Relaxed surfaces of NaSrTa2O6 (Cmmm)

Miller indices refer to the conventional cell with roughly a = 8.0 Å, b = 8.0 Å, c = 4.0 Å. A slab's termination, or an adsorbate's site, needn't be the most stable one. Unless it was free, the lattice is the bulk crystal's, which may come from another functional.

A (001) slab (2 Na, 12 O, 2 Sr and 4 Ta atoms), relaxed in RPBE with the first 10 atoms held:
20
Lattice="5.7163 0 0 0.0034 5.7163 0 0 0 21.4814" pbc="T T F"
Na 0 0 9.727
O 2.858 0 9.727
O 0.002 2.858 9.727
Sr 2.86 2.858 9.727
Ta 2.858 0 11.754
O 1.365 1.364 11.754
O 4.174 1.544 11.754
Ta 0.002 2.858 11.754
O 1.546 4.173 11.754
O 4.355 4.353 11.754
O 1.441 1.441 7.696
O 4.277 1.44 7.699
O 1.442 4.277 7.699
O 4.278 4.276 7.696
Ta 2.858 0 7.796
Ta 0.002 2.858 7.796
Na 0 0 13.489
Sr 2.86 2.858 13.641
O 2.858 0 13.694
O 0.002 2.858 13.694

A (001) slab (2 Na, 12 O, 2 Sr and 4 Ta atoms), relaxed in RPBE with the first 10 atoms held:
20
Lattice="5.7163 0 0 0.0034 5.7163 0 0 0 21.4814" pbc="T T F"
O 1.441 1.441 6.446
O 4.277 1.44 6.449
O 1.442 4.277 6.449
O 4.278 4.276 6.446
Ta 2.858 0 6.546
Ta 0.002 2.858 6.546
Na 0 0 8.477
O 2.858 0 8.477
O 0.002 2.858 8.477
Sr 2.86 2.858 8.477
O 1.326 1.325 10.503
O 4.126 1.591 10.529
O 1.593 4.125 10.529
O 4.394 4.391 10.503
Ta 2.858 0 10.614
Ta 0.002 2.858 10.614
Na 0 0 12.303
O 2.858 0 12.528
O 0.002 2.858 12.528
Sr 2.86 2.858 12.458

A (001) slab with F added as an adsorbate (1 F, 2 Na, 12 O, 2 Sr and 4 Ta atoms), relaxed in RPBE with the first 10 atoms held:
21
Lattice="5.7163 0 0 0.0034 5.7163 0 0 0 21.4814" pbc="T T F"
O 2.858 0 6.538
O 0.002 2.858 6.538
Sr 2.86 2.858 6.59
Na 0 0 6.743
Ta 2.858 0 8.477
O 1.365 1.364 8.477
O 4.174 1.544 8.477
Ta 0.002 2.858 8.477
O 1.546 4.173 8.477
O 4.355 4.353 8.477
O 2.858 0 10.585
O 0.002 2.858 10.561
Sr 2.86 2.858 10.685
Na 5.716 0 10.838
Ta 0.002 2.858 12.445
O 1.426 1.458 12.539
O 4.294 1.456 12.539
O 1.426 4.261 12.539
O 4.294 4.259 12.538
Ta 2.858 0 12.652
F 2.859 0 14.561

A (001) slab with F added as an adsorbate (1 F, 2 Na, 12 O, 2 Sr and 4 Ta atoms), relaxed in RPBE with the first 10 atoms held:
21
Lattice="5.7163 0 0 0.0034 5.7163 0 0 0 21.4814" pbc="T T F"
O 1.441 1.441 6.446
O 4.277 1.44 6.449
O 1.442 4.277 6.449
O 4.278 4.276 6.446
Ta 2.858 0 6.546
Ta 0.002 2.858 6.546
Na 0 0 8.477
O 2.858 0 8.477
O 0.002 2.858 8.477
Sr 2.86 2.858 8.477
O 1.393 1.393 10.426
O 4.177 1.534 10.484
O 1.536 4.177 10.485
O 4.317 4.315 10.512
Ta 2.865 0.037 10.7
Ta 0.038 2.865 10.7
O 5.692 2.771 12.547
O 2.774 5.693 12.547
Sr 3.126 3.125 12.798
Na 0.926 0.927 13.868
F 2.331 2.345 14.755

A (001) slab (2 Na, 12 O, 2 Sr and 4 Ta atoms), relaxed in RPBE with the first 10 atoms held:
20
Lattice="5.7163 0 0 0.0034 5.7163 0 0 0 21.4814" pbc="T T F"
O 2.858 0 6.538
O 0.002 2.858 6.538
Sr 2.86 2.858 6.59
Na 0 0 6.743
Ta 2.858 0 8.477
O 1.365 1.364 8.477
O 4.174 1.544 8.477
Ta 0.002 2.858 8.477
O 1.546 4.173 8.477
O 4.355 4.353 8.477
O 2.858 0 10.584
O 0.002 2.858 10.584
Sr 2.86 2.858 10.652
Na 5.716 0 10.754
Ta 2.858 0 12.505
Ta 0.002 2.858 12.505
O 1.439 1.438 12.615
O 4.277 1.44 12.611
O 1.443 4.276 12.611
O 4.281 4.278 12.615
